Relaxed crystal structures

SrLa3V4O12 (Pm), relaxed in r2SCAN:
{"group": "Pm", "cell": {"a": 5.466, "b": 7.861, "c": 5.505, "beta": 89.29}, "sites": [["Sr", "1a", 0.0141, 0, 0.9945], ["La", "1a", 0.517, 0, 0.4968], ["La", "1b", 0.9816, 0.5, 0.0055], ["La", "1b", 0.478, 0.5, 0.4999], ["V", "2c", -0.0027, 0.2484, 0.5024], ["V", "2c", 0.4991, 0.2485, -0.0031], ["O", "1a", 0.4981, 0, 0.0542], ["O", "1a", 0.9792, 0, 0.448], ["O", "1b", 0.497, 0.5, 0.9449], ["O", "1b", 0.0141, 0.5, 0.564], ["O", "2c", 0.2755, 0.2211, 0.7136], ["O", "2c", 0.7681, 0.2299, 0.7696], ["O", "2c", 0.7271, 0.2856, 0.2767], ["O", "2c", 0.2254, 0.2803, 0.2251]]}

Lu3ThV4O12 (Pm), relaxed in r2SCAN:
{"group": "Pm", "cell": {"a": 5.622, "b": 7.652, "c": 5.25, "beta": 89.36}, "sites": [["Th", "1a", 0.071, 0, 0.9786], ["Lu", "1a", 0.571, 0, 0.521], ["Lu", "1b", 0.922, 0.5, 0.0256], ["Lu", "1b", 0.4322, 0.5, 0.479], ["V", "2c", -0.001, 0.2576, 0.5009], ["V", "2c", 0.5001, 0.2553, -0.0024], ["O", "1a", 0.4652, 0, 0.128], ["O", "1a", 0.9531, 0, 0.3976], ["O", "1b", 0.5514, 0.5, 0.8657], ["O", "1b", 0.0527, 0.5, 0.6254], ["O", "2c", 0.3125, 0.1895, 0.6857], ["O", "2c", 0.7928, 0.1926, 0.805], ["O", "2c", 0.6928, 0.3155, 0.3009], ["O", "2c", 0.1933, 0.3113, 0.1809]]}

Lu7ThV8O24 (Pm), relaxed in r2SCAN:
{"group": "Pm", "cell": {"a": 7.559, "b": 7.531, "c": 7.8, "beta": 94.33}, "sites": [["Th", "1a", 0.0257, 0, 0.958], ["Lu", "1a", 0.529, 0, 0.461], ["Lu", "1a", 0.5503, 0, 0.9778], ["Lu", "1a", 0.0541, 0, 0.4775], ["Lu", "1b", 0.9704, 0.5, 0.0436], ["Lu", "1b", 0.4741, 0.5, 0.5427], ["Lu", "1b", 0.4473, 0.5, 0.0243], ["Lu", "1b", 0.9445, 0.5, 0.5213], ["V", "2c", 0.2525, 0.2538, 0.2541], ["V", "2c", 0.7459, 0.2536, 0.7482], ["V", "2c", 0.2522, 0.2554, 0.7458], ["V", "2c", 0.7471, 0.2514, 0.2524], ["O", "1a", 0.2948, 0, 0.8292], ["O", "1a", 0.7903, 0, 0.3369], ["O", "1a", 0.1744, 0, 0.2225], ["O", "1a", 0.6672, 0, 0.716], ["O", "1b", 0.2096, 0.5, 0.6573], ["O", "1b", 0.7098, 0.5, 0.1646], ["O", "1b", 0.338, 0.5, 0.2882], ["O", "1b", 0.8365, 0.5, 0.7865], ["O", "2c", 0.4973, 0.1888, 0.1921], ["O", "2c", 0.9982, 0.1901, 0.6845], ["O", "2c", 0.7986, 0.1931, 0.004], ["O", "2c", 0.3132, 0.1907, 0.502], ["O", "2c", 0.5006, 0.3143, 0.8111], ["O", "2c", 0.0013, 0.3112, 0.3055], ["O", "2c", 0.188, 0.3106, 0.9987], ["O", "2c", 0.6899, 0.3125, 0.4966]]}

Lu7HfV8O24 (Pm), relaxed in r2SCAN:
{"group": "Pm", "cell": {"a": 7.72, "b": 7.498, "c": 7.512, "beta": 94.58}, "sites": [["Hf", "1a", 0.0225, 0, 0.9392], ["Lu", "1a", 0.5237, 0, 0.4472], ["Lu", "1a", 0.5409, 0, 0.9736], ["Lu", "1a", 0.0435, 0, 0.4688], ["Lu", "1b", 0.9791, 0.5, 0.0516], ["Lu", "1b", 0.4748, 0.5, 0.5538], ["Lu", "1b", 0.4603, 0.5, 0.0293], ["Lu", "1b", 0.9503, 0.5, 0.5226], ["V", "2c", 0.2494, 0.2509, 0.2486], ["V", "2c", 0.7496, 0.2494, 0.7493], ["V", "2c", 0.2495, 0.2516, 0.7495], ["V", "2c", 0.7519, 0.2485, 0.2501], ["O", "1a", 0.2794, 0, 0.8458], ["O", "1a", 0.7849, 0, 0.3383], ["O", "1a", 0.1507, 0, 0.1943], ["O", "1a", 0.6592, 0, 0.7129], ["O", "1b", 0.2077, 0.5, 0.6601], ["O", "1b", 0.7187, 0.5, 0.161], ["O", "1b", 0.3369, 0.5, 0.288], ["O", "1b", 0.8399, 0.5, 0.789], ["O", "2c", 0.4985, 0.1889, 0.189], ["O", "2c", 0.999, 0.1778, 0.6998], ["O", "2c", 0.8269, 0.1817, -0.0006], ["O", "2c", 0.3033, 0.1847, 0.5021], ["O", "2c", 0.5006, 0.3105, 0.8107], ["O", "2c", 0.0028, 0.3091, 0.3135], ["O", "2c", 0.1925, 0.312, 0.9947], ["O", "2c", 0.6856, 0.3112, 0.4999]]}

Lu3HfV4O12 (P21/m), relaxed in r2SCAN:
{"group": "P2_1/m", "cell": {"a": 7.611, "b": 7.622, "c": 7.513, "beta": 94.04}, "sites": [["Hf", "2e", 0.7717, 0.75, 0.6922], ["Lu", "2e", 0.2727, 0.75, 0.2039], ["Lu", "2e", 0.2933, 0.75, 0.7289], ["Lu", "2e", 0.7964, 0.75, 0.2187], ["V", "2a", 0, 0, 0], ["V", "2b", 0.5, 0, 0], ["V", "2c", 0, 0, 0.5], ["V", "2d", 0.5, 0, 0.5], ["O", "2e", 0.0308, 0.75, 0.6029], ["O", "2e", 0.5329, 0.75, 0.0908], ["O", "2e", 0.8956, 0.75, 0.9426], ["O", "2e", 0.4084, 0.75, 0.4657], ["O", "4f", 0.2459, 0.9385, 0.9373], ["O", "4f", 0.7505, 0.9259, 0.4509], ["O", "4f", 0.575, 0.9319, 0.7504], ["O", "4f", 0.0537, 0.9302, 0.2542]]}

Lu3HfV4O12 (Pm), relaxed in r2SCAN:
{"group": "Pm", "cell": {"a": 5.556, "b": 7.576, "c": 5.145, "beta": 90.54}, "sites": [["Hf", "1a", 0.0777, 0, 0.9653], ["Lu", "1a", 0.5774, 0, 0.5195], ["Lu", "1b", 0.9303, 0.5, 0.0159], ["Lu", "1b", 0.4245, 0.5, 0.4686], ["V", "2c", 0.0003, 0.2494, 0.491], ["V", "2c", 0.5004, 0.2503, -0.0024], ["O", "1a", 0.4322, 0, 0.1246], ["O", "1a", 0.9481, 0, 0.3355], ["O", "1b", 0.554, 0.5, 0.8701], ["O", "1b", 0.0527, 0.5, 0.6255], ["O", "2c", 0.295, 0.177, 0.6908], ["O", "2c", 0.822, 0.1772, 0.8159], ["O", "2c", 0.6921, 0.3091, 0.3196], ["O", "2c", 0.1902, 0.3116, 0.1848]]}

Lu3HfV4O12 (P21/m), relaxed in r2SCAN+U:
{"group": "P2_1/m", "cell": {"a": 7.56, "b": 7.597, "c": 7.624, "beta": 94.11}, "sites": [["Hf", "2e", 0.7736, 0.75, 0.6995], ["Lu", "2e", 0.2704, 0.75, 0.203], ["Lu", "2e", 0.2966, 0.75, 0.7276], ["Lu", "2e", 0.7999, 0.75, 0.2201], ["V", "2a", 0, 0, 0], ["V", "2b", 0.5, 0, 0], ["V", "2c", 0, 0, 0.5], ["V", "2d", 0.5, 0, 0.5], ["O", "2e", 0.0306, 0.75, 0.6042], ["O", "2e", 0.5339, 0.75, 0.0922], ["O", "2e", 0.8915, 0.75, 0.9449], ["O", "2e", 0.4093, 0.75, 0.4629], ["O", "4f", 0.2523, 0.9384, 0.9324], ["O", "4f", 0.7441, 0.9282, 0.4502], ["O", "4f", 0.5769, 0.9318, 0.7513], ["O", "4f", 0.0537, 0.9301, 0.2585]]}

Dy3ThV4O12 (P21/m), relaxed in r2SCAN:
{"group": "P2_1/m", "cell": {"a": 7.746, "b": 7.631, "c": 7.802, "beta": 94.07}, "sites": [["Th", "2e", 0.7754, 0.75, 0.7054], ["Dy", "2e", 0.2771, 0.75, 0.2062], ["Dy", "2e", 0.2984, 0.75, 0.7282], ["Dy", "2e", 0.7954, 0.75, 0.2239], ["V", "2a", 0, 0, 0], ["V", "2b", 0.5, 0, 0], ["V", "2c", 0, 0, 0.5], ["V", "2d", 0.5, 0, 0.5], ["O", "2e", 0.0438, 0.75, 0.5812], ["O", "2e", 0.5363, 0.75, 0.0776], ["O", "2e", 0.9277, 0.75, 0.9696], ["O", "2e", 0.4216, 0.75, 0.4662], ["O", "4f", 0.2506, 0.9437, 0.9444], ["O", "4f", 0.7517, 0.9406, 0.4403], ["O", "4f", 0.5538, 0.9452, 0.7521], ["O", "4f", 0.0578, 0.9431, 0.2574]]}

Al3V3O8 (R-3m), relaxed in r2SCAN:
{"group": "R-3m", "cell": {"a": 5.648, "c": 14.806}, "sites": [["Al", "6c", 0, 0, 0.1294], ["Al", "3b", 0, 0, 0.5], ["V", "9e", 0.5, 0, 0], ["O", "6c", 0, 0, 0.2489], ["O", "18h", 0.8401, 0.1599, 0.4238]]}

Lu3HfV4O12 (P21/m), relaxed in r2SCAN:
{"group": "P2_1/m", "cell": {"a": 7.541, "b": 7.583, "c": 7.604, "beta": 94.33}, "sites": [["Hf", "2e", 0.0213, 0.75, 0.9458], ["Lu", "2e", 0.5255, 0.75, 0.4543], ["Lu", "2e", 0.5462, 0.75, 0.9737], ["Lu", "2e", 0.0551, 0.75, 0.4764], ["V", "4f", 0.2503, 0, 0.2475], ["V", "4f", 0.2478, 0.0041, 0.7498], ["O", "2e", 0.2774, 0.75, 0.8486], ["O", "2e", 0.7891, 0.75, 0.341], ["O", "2e", 0.1465, 0.75, 0.1942], ["O", "2e", 0.6557, 0.75, 0.7125], ["O", "4f", 0.4937, 0.9386, 0.1877], ["O", "4f", 0.9943, 0.9277, 0.6997], ["O", "4f", 0.8235, 0.9293, 0.0014], ["O", "4f", 0.3054, 0.9347, 0.4984]]}

Lu3HfV4O12 (P21/m), relaxed in r2SCAN:
{"group": "P2_1/m", "cell": {"a": 7.519, "b": 7.595, "c": 7.802, "beta": 92.99}, "sites": [["V", "2e", 0.761, 0.75, 0.7497], ["Lu", "2e", 0.2784, 0.75, 0.2026], ["Lu", "2e", 0.3054, 0.75, 0.7284], ["Lu", "2e", 0.7916, 0.75, 0.217], ["V", "2a", 0, 0, 0], ["V", "2b", 0.5, 0, 0], ["Hf", "2c", 0, 0, 0.5], ["V", "2d", 0.5, 0, 0.5], ["O", "2e", 0.009, 0.75, 0.6084], ["O", "2e", 0.5373, 0.75, 0.0832], ["O", "2e", 0.9102, 0.75, 0.9583], ["O", "2e", 0.4118, 0.75, 0.4585], ["O", "4f", 0.2494, 0.9351, 0.9426], ["O", "4f", 0.7421, 0.9592, 0.4072], ["O", "4f", 0.58, 0.9295, 0.7527], ["O", "4f", 0.0567, 0.9255, 0.254]]}
